Relaxed surfaces of BeTe (F-43m)

Miller indices refer to the conventional cell with roughly a = 5.6 Å. A slab's termination, or an adsorbate's site, needn't be the most stable one. Unless it was free, the lattice is the bulk crystal's, which may come from another functional.

A (110) slab (8 Be and 8 Te atoms), relaxed in r2SCAN+rVV10:
16
Lattice="3.9862 0 0 0 5.6373 0 0 0 28.2117" pbc="T T F"
Te 1.993 1.448 6.97
Be 0 0.327 7.597
Be 1.993 2.744 9.055
Te 0 4.157 9.134
Te 1.993 1.359 11.098
Be 0 5.581 11.136
Be 1.993 2.762 13.098
Te 0 4.171 13.119
Te 1.993 1.352 15.093
Be 0 5.581 15.114
Be 1.993 2.763 17.076
Te 0 4.178 17.113
Te 1.993 1.338 19.078
Be 0 5.563 19.157
Be 1.993 3.145 20.614
Te 0 4.267 21.241
